Relaxed structures from a DFT study of Al on Si's site at the Si core of the basal 30° Shockley partial in SiC (P63mc)

They can include metastable forms and reference structures, such as a clean host or a free molecule. Learned potentials proposed many of the starting structures, and made any amorphous part.

The defect in the dipole's cell (AlC448Si447, charge -1), relaxed in r2SCAN:
896
Lattice="19.1785 -20.1684 -0.681 18.2296 20.1684 0.7312 0 0 12.3107" pbc="T T T"
Si 11.87 0.265 0.047
Si 20.818 -2.199 0.134
C 15.396 -0.33 0.087
C 17.267 -17.96 0.192
Si 20.832 -17.332 0.195
C 20.885 -15.445 0.249
C 20.897 -5.352 0.243
Si 19.106 -4.73 0.229
C 19.053 -2.833 0.159
C 24.432 -2.799 0.186
Si 15.493 -2.22 0.193
Si 26.208 -2.138 0.197
C 15.549 -15.436 0.285
Si 19.112 -14.809 0.26
C 19.138 -12.914 0.291
C 24.506 -12.927 0.315
Si 15.586 -12.29 0.325
Si 20.927 -12.291 0.292
C 15.591 -10.404 0.325
C 20.931 -10.397 0.303
Si 17.372 -9.776 0.302
Si 22.713 -9.766 0.324
C 17.361 -7.88 0.285
C 22.706 -7.861 0.318
Si 15.584 -7.263 0.299
Si 20.917 -7.247 0.284
C 15.563 -5.375 0.272
Si 13.784 -4.757 0.312
Si 24.472 -4.697 0.279
C 13.743 -2.863 0.276
Si 10.251 -2.318 0.337
C 13.803 -12.904 0.364
C 10.256 -10.39 0.427
C 26.29 -10.404 0.385
Si 12.037 -9.775 0.376
C 12.032 -7.892 0.357
Si 10.254 -7.286 0.417
Si 26.283 -7.214 0.392
C 10.249 -5.413 0.421
C 26.281 -5.299 0.359
Si 28.07 -9.77 0.451
C 28.067 -7.856 0.477
Si 8.48 -4.784 0.496
Si 29.894 -4.7 0.543
C 8.487 -2.906 0.535
C 31.673 -5.351 0.597
C 29.939 -2.802 0.604
Si 8.667 0.249 0.592
C 3.219 -2.845 0.666
Si 4.998 -2.22 0.65
Si 31.752 -2.192 0.69
C 5.073 -0.328 0.748
C 31.878 -0.299 0.837
Si 3.324 0.314 0.777
Si 35.42 0.321 0.838
Si 30.141 0.344 0.91
C 3.424 2.202 0.873
Si 7.049 2.789 0.938
C 8.849 2.114 0.989
C 30.2 2.241 1.025
Si 33.739 2.845 0.961
C 7.092 4.684 0.996
Si 5.301 5.339 0.964
Si 7.113 7.858 1.041
Si 28.479 2.972 1.142
Si 10.7 5.296 1.122
Si 32.017 5.374 1.069
C 10.696 7.211 1.124
C 28.488 4.827 1.163
Si 26.709 5.421 1.24
C 26.705 7.298 1.232
Si 12.475 7.852 1.206
Si 28.485 7.905 1.172
C 12.466 9.753 1.216
Si 24.927 10.4 1.228
C 24.928 12.281 1.223
Si 12.472 12.922 1.248
C 24.998 2.254 1.315
C 12.501 4.683 1.259
C 23.182 4.754 1.322
Si 16.078 5.35 1.328
Si 21.404 5.373 1.343
C 16.054 7.246 1.284
C 21.384 7.266 1.309
Si 17.828 7.876 1.304
Si 23.154 7.898 1.284
C 17.819 9.765 1.292
C 23.149 9.777 1.266
Si 14.249 10.389 1.262
Si 19.597 10.4 1.292
C 14.254 12.29 1.282
C 19.604 12.293 1.299
Si 17.827 12.915 1.308
Si 23.159 12.909 1.27
C 17.852 14.804 1.339
C 23.174 14.791 1.3
Si 16.08 15.438 1.339
Si 21.41 15.432 1.337
Si 25.073 0.353 1.437
C 14.343 2.19 1.423
C 19.707 2.217 1.428
Si 12.526 2.785 1.354
Si 17.919 2.837 1.427
Si 23.223 2.865 1.372
C 17.867 4.727 1.359
C 16.131 17.332 1.4
Si 17.921 17.964 1.417
C 23.342 -0.296 1.526
Si 19.808 0.321 1.535
C 18 19.856 1.495
C 18.06 -0.32 1.575
Si 14.454 0.298 1.601
C 19.929 -17.964 1.719
Si 18.165 -17.328 1.739
C 16.395 -2.846 1.732
C 21.73 -2.82 1.695
Si 18.152 -2.21 1.686
Si 23.501 -2.181 1.689
C 12.665 -0.352 1.694
C 18.213 -15.442 1.793
Si 16.446 -14.805 1.824
Si 21.789 -14.812 1.798
C 21.817 -12.915 1.816
Si 18.255 -12.293 1.839
C 18.259 -10.402 1.84
Si 20.042 -9.772 1.843
C 14.694 -7.88 1.847
C 20.03 -7.871 1.824
Si 18.249 -7.256 1.817
C 18.226 -5.364 1.781
C 23.582 -5.333 1.819
Si 16.443 -4.74 1.793
Si 21.782 -4.718 1.775
C 27.206 -2.721 1.816
Si 12.83 -2.235 1.808
C 16.468 -12.914 1.854
Si 12.921 -12.275 1.912
Si 23.606 -12.298 1.852
C 12.926 -10.397 1.906
C 23.61 -10.397 1.87
Si 14.704 -9.772 1.867
Si 25.392 -9.763 1.915
C 25.388 -7.848 1.92
Si 12.915 -7.267 1.883
Si 23.595 -7.233 1.863
C 12.894 -5.38 1.867
Si 11.115 -4.759 1.944
Si 27.19 -4.656 1.904
Si 9.365 -9.774 1.975
C 9.362 -7.898 1.962
Si 7.59 -7.276 2.022
Si 28.964 -7.225 2.034
C 7.598 -5.401 2.045
C 11.068 -2.832 1.951
C 28.975 -5.318 2.051
Si 5.838 -4.749 2.105
Si 7.665 -2.258 2.117
Si 29.05 -2.16 2.144
Si 32.58 -4.723 2.16
C 5.876 -2.857 2.163
C 32.631 -2.826 2.228
Si 2.347 -2.207 2.216
C 7.827 -0.368 2.195
Si 34.43 -2.201 2.266
C 2.419 -0.315 2.293
Si 0.665 0.319 2.316
Si 6.024 0.289 2.277
Si 27.635 0.55 2.347
C 34.519 -0.308 2.365
Si 32.761 0.329 2.402
C 6.126 2.174 2.445
Si 4.342 2.822 2.43
C 29.273 -0.294 2.455
C 32.842 2.218 2.495
C 4.394 4.713 2.488
Si 9.782 2.727 2.62
Si 31.092 2.861 2.566
C 9.795 4.644 2.625
C 31.122 4.749 2.614
Si 8.002 5.309 2.559
C 8.017 7.221 2.582
C 27.619 2.369 2.705
Si 29.369 5.419 2.694
C 29.372 7.296 2.702
Si 9.796 7.848 2.652
C 9.789 9.755 2.68
Si 11.569 10.391 2.745
Si 25.851 2.919 2.825
C 25.826 4.792 2.798
Si 13.397 5.329 2.8
Si 24.054 5.398 2.845
C 13.378 7.23 2.761
C 24.042 7.283 2.821
Si 15.155 7.866 2.811
Si 20.494 7.885 2.846
Si 25.817 7.904 2.777
C 15.145 9.759 2.807
C 20.486 9.771 2.83
C 25.815 9.778 2.759
Si 16.926 10.394 2.829
Si 22.262 10.403 2.809
C 11.57 12.3 2.772
C 16.932 12.291 2.842
C 22.268 12.291 2.811
Si 15.152 12.915 2.831
Si 20.495 12.916 2.839
C 11.61 2.135 2.897
C 22.356 2.231 2.93
C 15.193 4.713 2.868
C 20.528 4.737 2.894
Si 18.746 5.361 2.89
C 18.722 7.256 2.85
C 15.178 14.807 2.862
C 20.516 14.801 2.87
Si 18.749 15.436 2.888
C 18.794 17.329 2.946
C 26.054 -0.246 2.99
Si 22.446 0.336 3.047
C 17.039 2.207 2.976
Si 15.241 2.824 2.95
Si 20.577 2.848 2.953
C 15.405 -0.334 3.132
C 20.7 -0.31 3.093
Si 17.151 0.31 3.089
C 19.051 -2.832 3.239
Si 20.815 -2.199 3.214
C 17.267 -17.961 3.268
Si 20.834 -17.332 3.27
C 20.885 -15.452 3.322
Si 19.114 -14.81 3.34
C 15.563 -5.376 3.346
C 20.897 -5.349 3.32
Si 19.105 -4.729 3.309
C 13.744 -2.867 3.333
C 24.448 -2.785 3.261
Si 15.493 -2.223 3.258
Si 26.235 -2.118 3.281
Si 11.793 0.254 3.295
C 15.549 -15.436 3.361
C 13.798 -12.904 3.438
C 19.14 -12.917 3.37
C 24.519 -12.924 3.384
Si 15.579 -12.289 3.398
Si 20.939 -12.3 3.373
C 15.59 -10.403 3.398
C 20.932 -10.399 3.382
Si 17.373 -9.776 3.383
Si 22.711 -9.768 3.406
C 12.033 -7.893 3.434
C 17.361 -7.879 3.36
C 22.705 -7.861 3.397
Si 15.585 -7.263 3.376
Si 20.916 -7.243 3.363
C 26.283 -5.299 3.434
Si 13.785 -4.759 3.384
Si 24.478 -4.689 3.355
C 10.255 -10.389 3.505
C 26.291 -10.403 3.462
Si 12.038 -9.775 3.452
Si 28.069 -9.769 3.528
Si 10.254 -7.287 3.486
Si 26.284 -7.214 3.469
C 10.248 -5.416 3.492
C 28.068 -7.856 3.554
Si 8.477 -4.791 3.584
Si 29.892 -4.701 3.626
C 8.475 -2.918 3.646
Si 10.23 -2.317 3.598
C 31.672 -5.351 3.675
C 3.22 -2.845 3.737
C 29.935 -2.804 3.694
Si 4.999 -2.22 3.72
Si 31.747 -2.188 3.775
C 5.083 -0.328 3.792
Si 3.328 0.314 3.834
Si 8.595 0.262 3.841
C 31.858 -0.294 3.933
Si 35.422 0.321 3.915
C 3.428 2.199 3.948
Si 30.101 0.352 4.005
Si 7.036 2.803 4.024
Si 33.739 2.846 4.038
Si 5.3 5.346 4.045
C 8.814 2.137 4.085
C 30.203 2.24 4.109
C 7.086 4.693 4.075
Si 32.017 5.375 4.146
Si 7.116 7.859 4.115
C 10.22 -0.507 4.159
Si 28.474 2.928 4.229
C 28.484 4.803 4.245
Si 10.701 5.296 4.197
C 10.694 7.211 4.2
C 12.506 4.688 4.33
Si 26.712 5.416 4.319
C 26.707 7.295 4.309
Si 12.474 7.852 4.283
Si 28.486 7.907 4.25
C 12.466 9.753 4.294
C 23.149 9.777 4.343
Si 14.248 10.389 4.339
Si 24.927 10.401 4.305
C 24.929 12.282 4.3
Si 12.471 12.922 4.326
Si 23.159 12.91 4.345
C 24.998 2.263 4.39
Si 12.539 2.796 4.426
Si 23.224 2.867 4.447
C 17.865 4.726 4.437
C 23.182 4.755 4.399
Si 16.077 5.348 4.406
Si 21.405 5.374 4.42
C 16.053 7.245 4.362
C 21.384 7.266 4.387
Si 17.828 7.876 4.382
Si 23.154 7.898 4.361
C 17.818 9.765 4.37
Si 19.597 10.399 4.37
C 14.253 12.29 4.36
C 19.604 12.292 4.377
Si 17.827 12.915 4.386
C 17.852 14.804 4.417
C 23.174 14.792 4.373
Si 16.081 15.438 4.416
Si 21.41 15.432 4.412
Si 25.113 0.37 4.498
C 14.359 2.191 4.495
C 19.704 2.216 4.507
Si 17.916 2.835 4.506
C 16.132 17.332 4.477
Si 17.922 17.964 4.495
C 23.363 -0.287 4.587
Si 19.798 0.32 4.615
C 18.002 19.857 4.575
C 18.042 -0.319 4.656
Si 14.539 0.297 4.663
C 19.932 -17.962 4.798
Si 18.166 -17.33 4.815
C 21.863 -12.946 4.832
C 16.383 -2.841 4.811
C 21.734 -2.818 4.77
Si 18.144 -2.209 4.765
Si 23.505 -2.174 4.762
C 12.849 -0.367 4.751
C 18.21 -15.449 4.867
Si 16.446 -14.803 4.9
Si 21.795 -14.801 4.866
C 16.451 -12.912 4.921
Si 18.245 -12.3 4.923
Si 23.598 -12.305 4.919
C 18.259 -10.402 4.918
C 23.611 -10.397 4.948
Si 14.71 -9.779 4.945
Si 20.046 -9.763 4.928
C 14.706 -7.894 4.925
C 20.024 -7.858 4.895
Si 18.247 -7.251 4.893
Si 23.598 -7.229 4.939
C 12.928 -5.419 4.944
C 18.22 -5.359 4.858
C 23.584 -5.33 4.892
Si 16.437 -4.737 4.871
Si 21.784 -4.717 4.853
C 27.197 -2.731 4.897
Si 12.875 -2.262 4.881
Si 12.923 -12.275 4.99
C 12.927 -10.397 4.984
Si 25.388 -9.764 4.992
C 9.365 -7.891 5.041
C 25.39 -7.847 4.997
Si 12.933 -7.288 4.961
Si 11.156 -4.838 5.018
Si 27.187 -4.659 4.982
C 11.168 -3.009 5.02
Si 9.366 -9.771 5.053
Si 7.589 -7.277 5.101
Si 28.964 -7.227 5.112
C 7.59 -5.405 5.125
C 28.973 -5.322 5.13
Si 5.829 -4.755 5.183
Si 32.582 -4.724 5.236
C 5.844 -2.87 5.243
Si 7.603 -2.251 5.199
Si 29.021 -2.148 5.223
C 32.636 -2.829 5.303
Si 2.354 -2.207 5.293
Si 34.433 -2.201 5.343
C 7.616 -0.359 5.295
C 2.437 -0.315 5.37
C 34.526 -0.308 5.44
Si 0.674 0.321 5.394
Si 5.93 0.303 5.369
C 29.16 -0.263 5.516
Si 32.773 0.331 5.471
C 6.104 2.184 5.525
Si 4.334 2.832 5.511
C 32.847 2.22 5.573
Si 31.096 2.864 5.64
C 4.395 4.711 5.565
Si 8.002 5.31 5.636
Si 9.801 2.74 5.687
C 9.8 4.652 5.702
C 31.125 4.751 5.691
C 8.012 7.221 5.663
Si 9.793 7.847 5.731
C 27.59 2.373 5.779
Si 29.372 5.421 5.763
C 13.376 7.228 5.839
C 29.374 7.297 5.777
C 9.789 9.754 5.757
C 25.816 9.78 5.836
Si 11.568 10.391 5.823
C 11.57 12.299 5.85
C 10.246 -0.516 5.899
Si 25.837 2.929 5.9
C 15.191 4.713 5.948
C 25.821 4.799 5.877
Si 13.394 5.325 5.881
Si 24.051 5.401 5.922
C 18.722 7.256 5.928
C 24.041 7.285 5.898
Si 15.154 7.865 5.889
Si 20.494 7.885 5.924
Si 25.817 7.905 5.854
C 15.144 9.758 5.884
C 20.486 9.771 5.907
Si 16.925 10.394 5.906
Si 22.263 10.404 5.887
C 16.932 12.29 5.92
C 22.269 12.292 5.888
Si 15.152 12.915 5.908
Si 20.496 12.916 5.917
C 15.179 14.806 5.94
C 20.518 14.802 5.947
C 25.947 -0.284 6.047
C 11.64 2.153 5.956
C 22.36 2.231 6.007
Si 15.237 2.823 6.031
Si 20.579 2.848 6.03
C 20.529 4.737 5.971
Si 18.747 5.361 5.967
Si 18.75 15.437 5.965
C 18.798 17.33 6.023
Si 22.458 0.336 6.114
Si 27.589 0.554 6.141
C 17.037 2.207 6.058
C 15.396 -0.329 6.243
C 20.708 -0.309 6.166
Si 11.87 0.265 6.202
Si 17.147 0.311 6.187
C 17.268 -17.96 6.347
C 19.052 -2.831 6.314
C 24.432 -2.798 6.341
Si 15.492 -2.219 6.349
Si 20.818 -2.199 6.289
Si 20.834 -17.319 6.351
C 15.55 -15.435 6.441
C 20.886 -15.434 6.404
Si 19.1 -14.799 6.416
C 19.05 -12.946 6.447
Al 20.924 -12.299 6.447
C 17.363 -7.877 6.44
Si 20.919 -7.251 6.44
C 15.562 -5.375 6.427
C 20.897 -5.351 6.398
Si 19.107 -4.729 6.385
Si 24.472 -4.696 6.434
C 13.743 -2.863 6.431
Si 26.207 -2.137 6.352
C 13.8 -12.904 6.52
C 24.503 -12.93 6.47
Si 15.585 -12.292 6.48
C 15.592 -10.404 6.481
C 26.289 -10.404 6.54
C 20.934 -10.312 6.459
Si 12.038 -9.775 6.531
Si 17.375 -9.776 6.458
Si 22.701 -9.757 6.479
C 12.033 -7.893 6.512
C 22.717 -7.846 6.473
Si 15.586 -7.263 6.454
Si 26.283 -7.214 6.548
C 26.28 -5.299 6.514
Si 13.784 -4.757 6.467
Si 10.251 -2.318 6.492
C 10.256 -10.39 6.583
Si 28.068 -9.771 6.606
C 28.068 -7.856 6.632
Si 10.255 -7.286 6.573
C 10.25 -5.414 6.577
Si 8.48 -4.785 6.651
Si 29.894 -4.7 6.699
C 8.487 -2.907 6.691
Si 8.668 0.248 6.747
C 31.673 -5.351 6.752
C 3.219 -2.845 6.821
C 29.939 -2.802 6.759
Si 4.998 -2.22 6.806
Si 31.752 -2.192 6.845
C 5.073 -0.328 6.904
Si 3.324 0.316 6.933
C 31.879 -0.298 6.992
Si 35.42 0.322 6.993
C 3.424 2.201 7.029
Si 30.142 0.344 7.066
C 8.85 2.113 7.145
Si 7.05 2.788 7.093
Si 33.74 2.847 7.117
Si 5.3 5.338 7.12
C 30.201 2.242 7.181
C 7.093 4.683 7.151
Si 32.018 5.375 7.225
Si 7.106 7.857 7.196
Si 28.48 2.972 7.297
C 28.489 4.828 7.318
Si 10.699 5.296 7.278
C 10.693 7.211 7.279
Si 28.487 7.905 7.328
C 12.5 4.683 7.414
Si 26.71 5.421 7.396
C 16.054 7.246 7.439
C 26.707 7.298 7.387
Si 12.473 7.852 7.361
Si 23.154 7.898 7.44
C 12.466 9.753 7.371
C 17.819 9.765 7.448
C 23.149 9.777 7.421
Si 14.248 10.389 7.417
Si 19.597 10.4 7.448
Si 24.927 10.4 7.383
C 14.253 12.29 7.437
C 24.929 12.281 7.378
Si 12.471 12.922 7.403
Si 23.159 12.909 7.425
C 24.998 2.254 7.471
Si 12.526 2.785 7.51
Si 23.223 2.865 7.527
C 17.867 4.727 7.514
C 23.182 4.754 7.477
Si 16.078 5.35 7.483
Si 21.405 5.373 7.498
C 21.384 7.266 7.465
Si 17.828 7.876 7.46
C 19.604 12.293 7.455
Si 17.827 12.915 7.463
C 17.852 14.804 7.494
C 23.174 14.791 7.456
Si 16.08 15.438 7.494
Si 21.41 15.432 7.492
Si 25.073 0.353 7.593
C 14.343 2.19 7.578
C 19.707 2.217 7.584
Si 17.919 2.837 7.583
C 16.131 17.333 7.555
Si 17.921 17.965 7.572
C 18.06 -0.32 7.73
C 23.342 -0.296 7.682
Si 19.808 0.321 7.69
C 18.001 19.857 7.651
Si 18.151 -2.21 7.841
Si 23.501 -2.181 7.845
C 12.665 -0.352 7.85
Si 14.454 0.298 7.756
C 19.93 -17.961 7.875
Si 18.165 -17.329 7.896
C 18.224 -5.36 7.936
Si 16.442 -4.739 7.948
Si 21.782 -4.718 7.931
C 16.394 -2.844 7.887
C 21.73 -2.82 7.851
C 18.21 -15.45 7.953
Si 16.447 -14.804 7.982
Si 21.799 -14.803 7.963
C 16.453 -12.913 8.02
Si 18.245 -12.3 7.979
Si 23.6 -12.304 8.016
C 18.26 -10.403 7.995
C 23.611 -10.397 8.024
Si 14.705 -9.774 8.022
Si 20.046 -9.761 7.983
C 14.694 -7.881 8.002
C 20.025 -7.857 7.989
Si 12.916 -7.267 8.039
Si 18.249 -7.251 7.974
Si 23.598 -7.228 8.016
C 12.895 -5.38 8.023
C 23.583 -5.329 7.977
C 27.206 -2.721 7.972
Si 12.83 -2.235 7.963
C 21.866 -12.948 8.059
Si 12.923 -12.276 8.07
C 12.927 -10.398 8.062
Si 9.365 -9.774 8.13
Si 25.388 -9.764 8.069
C 9.362 -7.898 8.117
C 25.39 -7.847 8.076
Si 11.115 -4.759 8.099
Si 27.189 -4.655 8.059
C 11.068 -2.832 8.106
Si 7.59 -7.276 8.177
Si 28.964 -7.225 8.189
C 7.598 -5.401 8.2
C 28.975 -5.318 8.206
Si 5.838 -4.749 8.26
Si 32.58 -4.723 8.315
C 5.876 -2.857 8.319
Si 7.666 -2.259 8.272
Si 29.05 -2.16 8.299
C 32.631 -2.826 8.383
Si 2.347 -2.207 8.371
Si 34.43 -2.201 8.422
C 7.828 -0.369 8.35
C 2.419 -0.315 8.449
Si 6.026 0.288 8.432
C 34.519 -0.308 8.521
Si 0.666 0.322 8.471
Si 27.635 0.55 8.503
C 29.273 -0.293 8.61
Si 32.762 0.33 8.557
C 6.128 2.171 8.6
Si 4.344 2.821 8.585
C 4.401 4.703 8.643
C 32.843 2.218 8.651
Si 31.092 2.862 8.722
Si 8.001 5.309 8.714
C 8.012 7.221 8.74
Si 9.782 2.727 8.775
C 9.794 4.644 8.781
C 31.123 4.75 8.77
Si 29.37 5.419 8.85
Si 9.792 7.848 8.808
C 9.789 9.755 8.835
C 27.619 2.369 8.86
C 13.378 7.23 8.916
C 29.374 7.296 8.859
Si 25.817 7.904 8.932
C 25.815 9.778 8.914
Si 11.568 10.391 8.901
C 11.57 12.3 8.927
Si 25.852 2.919 8.98
C 15.193 4.714 9.023
C 20.528 4.737 9.049
C 25.826 4.792 8.953
Si 13.396 5.329 8.955
Si 18.746 5.361 9.045
Si 24.054 5.398 9
C 18.722 7.256 9.005
C 24.042 7.283 8.976
Si 15.155 7.866 8.966
Si 20.494 7.885 9.001
C 15.145 9.759 8.962
C 20.486 9.771 8.985
Si 16.925 10.394 8.984
Si 22.262 10.403 8.965
C 16.932 12.291 8.997
C 22.268 12.291 8.966
Si 15.152 12.915 8.986
Si 20.495 12.916 8.994
C 15.178 14.807 9.017
C 20.516 14.801 9.025
Si 18.749 15.436 9.043
C 26.054 -0.246 9.146
C 11.61 2.135 9.052
C 17.039 2.207 9.131
C 22.356 2.231 9.086
Si 15.241 2.824 9.106
Si 20.577 2.848 9.108
C 18.794 17.329 9.101
C 20.7 -0.31 9.249
Si 17.151 0.31 9.244
Si 22.446 0.336 9.202
C 15.405 -0.334 9.287
C 17.267 -17.962 9.426
Si 20.834 -17.332 9.427
C 19.051 -2.832 9.395
C 24.448 -2.785 9.418
Si 15.493 -2.223 9.414
Si 20.815 -2.199 9.369
Si 26.236 -2.117 9.436
C 20.885 -15.452 9.485
C 15.549 -15.437 9.519
Si 19.114 -14.81 9.49
C 19.141 -12.917 9.522
Si 20.939 -12.3 9.521
C 20.932 -10.399 9.535
Si 17.373 -9.776 9.531
C 17.361 -7.879 9.517
Si 15.585 -7.263 9.532
Si 20.916 -7.243 9.518
C 15.563 -5.376 9.502
C 20.897 -5.348 9.479
Si 13.785 -4.759 9.54
Si 19.106 -4.729 9.463
Si 24.478 -4.689 9.512
C 13.744 -2.867 9.488
Si 11.793 0.255 9.451
C 13.798 -12.904 9.6
C 24.519 -12.923 9.555
Si 15.58 -12.29 9.559
C 15.59 -10.404 9.557
C 26.291 -10.403 9.618
Si 12.038 -9.775 9.607
Si 22.712 -9.767 9.553
C 12.033 -7.893 9.589
C 22.705 -7.86 9.55
Si 10.254 -7.287 9.641
Si 26.284 -7.214 9.624
C 10.248 -5.416 9.647
C 26.283 -5.299 9.59
C 10.256 -10.389 9.661
Si 28.07 -9.769 9.684
C 28.068 -7.855 9.71
Si 8.477 -4.791 9.74
C 31.672 -5.351 9.83
Si 29.892 -4.701 9.781
C 8.475 -2.918 9.801
C 29.935 -2.804 9.849
Si 10.23 -2.317 9.753
C 3.22 -2.845 9.893
Si 4.999 -2.22 9.875
Si 31.747 -2.187 9.93
C 5.083 -0.328 9.947
Si 3.328 0.314 9.99
Si 8.595 0.263 9.996
C 31.858 -0.294 10.088
Si 35.422 0.321 10.072
C 3.427 2.199 10.104
Si 30.101 0.352 10.161
C 8.814 2.137 10.241
Si 7.036 2.803 10.178
Si 33.739 2.846 10.194
C 7.086 4.693 10.231
Si 5.3 5.346 10.197
C 10.219 -0.507 10.315
C 30.203 2.24 10.265
Si 32.018 5.374 10.303
Si 7.116 7.859 10.277
Si 28.474 2.928 10.384
C 28.484 4.803 10.4
Si 10.701 5.296 10.352
C 10.694 7.211 10.356
Si 12.474 7.852 10.438
Si 28.486 7.907 10.406
C 12.466 9.753 10.449
C 24.998 2.263 10.545
C 12.506 4.688 10.485
Si 26.712 5.416 10.474
C 16.053 7.245 10.517
C 21.384 7.266 10.542
C 26.708 7.295 10.465
Si 17.828 7.876 10.537
Si 23.153 7.898 10.517
C 17.818 9.765 10.525
C 23.149 9.777 10.498
Si 14.248 10.389 10.495
Si 19.597 10.399 10.525
Si 24.927 10.401 10.46
C 14.253 12.29 10.515
C 19.604 12.292 10.533
C 24.929 12.282 10.455
Si 12.471 12.922 10.481
Si 17.827 12.915 10.541
Si 23.159 12.91 10.5
C 23.174 14.792 10.529
Si 12.539 2.796 10.581
Si 23.224 2.867 10.602
C 17.865 4.726 10.592
C 23.182 4.755 10.554
Si 16.077 5.348 10.561
Si 21.405 5.374 10.575
C 17.852 14.804 10.572
Si 16.081 15.438 10.572
Si 21.41 15.432 10.567
C 16.132 17.332 10.633
Si 17.922 17.964 10.65
C 23.363 -0.287 10.742
Si 25.113 0.37 10.653
C 14.359 2.191 10.65
C 19.704 2.216 10.662
Si 17.916 2.835 10.661
C 18.002 19.857 10.729
C 18.042 -0.319 10.811
Si 14.538 0.297 10.818
Si 19.798 0.32 10.77
C 21.735 -2.817 10.926
Si 18.144 -2.209 10.92
Si 23.506 -2.173 10.918
C 12.849 -0.367 10.906
C 19.931 -17.965 10.954
Si 18.166 -17.33 10.972
C 18.213 -15.442 11.027
Si 21.786 -14.808 11.03
Si 18.247 -7.256 11.05
C 18.223 -5.363 11.014
C 23.583 -5.333 11.05
Si 16.438 -4.739 11.026
Si 21.785 -4.716 11.008
C 16.384 -2.842 10.966
Si 12.875 -2.262 11.037
Si 16.446 -14.806 11.057
C 16.468 -12.913 11.088
C 21.816 -12.913 11.075
Si 12.922 -12.275 11.147
Si 18.255 -12.293 11.063
Si 23.606 -12.298 11.084
C 12.927 -10.396 11.14
C 18.259 -10.402 11.072
C 23.611 -10.397 11.103
Si 14.709 -9.778 11.1
Si 20.041 -9.772 11.068
Si 25.392 -9.763 11.146
C 14.705 -7.893 11.08
C 20.029 -7.871 11.059
Si 12.932 -7.287 11.116
Si 23.596 -7.233 11.091
C 12.928 -5.419 11.1
Si 27.187 -4.659 11.137
C 27.197 -2.731 11.053
Si 9.366 -9.77 11.208
C 9.365 -7.89 11.196
C 25.389 -7.847 11.153
Si 11.155 -4.838 11.173
C 11.168 -3.009 11.176
Si 7.589 -7.277 11.256
Si 28.964 -7.227 11.267
C 7.59 -5.405 11.281
C 28.973 -5.322 11.285
Si 5.829 -4.755 11.339
Si 32.582 -4.724 11.392
C 5.844 -2.87 11.398
Si 7.602 -2.25 11.354
Si 2.354 -2.208 11.449
Si 29.021 -2.148 11.378
C 32.636 -2.829 11.458
Si 34.433 -2.202 11.498
C 7.615 -0.358 11.451
C 2.437 -0.315 11.525
Si 0.673 0.318 11.549
Si 5.928 0.305 11.523
C 34.525 -0.309 11.596
Si 32.773 0.33 11.626
C 29.16 -0.263 11.671
C 6.101 2.188 11.68
C 32.846 2.219 11.729
Si 4.331 2.834 11.664
C 4.388 4.721 11.72
Si 9.8 2.74 11.842
Si 31.096 2.863 11.796
C 31.124 4.751 11.847
Si 8.003 5.31 11.791
C 8.017 7.221 11.821
C 27.59 2.373 11.934
C 9.8 4.652 11.858
Si 29.371 5.421 11.919
C 29.373 7.297 11.934
Si 9.796 7.848 11.887
C 9.79 9.754 11.913
C 25.821 4.799 12.033
Si 13.395 5.325 12.036
C 13.377 7.228 11.994
Si 15.154 7.865 12.044
Si 25.817 7.905 12.009
C 15.145 9.758 12.04
C 25.815 9.78 11.991
Si 11.569 10.391 11.979
Si 22.263 10.404 12.042
C 11.57 12.299 12.005
C 22.269 12.292 12.044
C 10.246 -0.516 12.055
C 11.64 2.154 12.112
Si 25.837 2.929 12.055
C 15.191 4.713 12.104
C 20.529 4.737 12.126
Si 18.747 5.361 12.123
Si 24.051 5.401 12.078
C 18.722 7.256 12.083
C 24.041 7.285 12.054
Si 20.494 7.885 12.079
C 20.486 9.771 12.063
Si 16.925 10.394 12.062
C 16.932 12.29 12.075
Si 15.152 12.914 12.063
Si 20.496 12.916 12.072
C 15.179 14.806 12.095
C 20.518 14.802 12.103
Si 18.75 15.437 12.121
C 25.947 -0.284 12.202
C 17.037 2.207 12.213
C 22.36 2.231 12.163
Si 15.237 2.823 12.186
Si 20.579 2.848 12.185
C 18.798 17.33 12.178
C 20.708 -0.309 12.321
Si 17.147 0.311 12.342
Si 22.457 0.336 12.269
Si 27.589 0.554 12.297
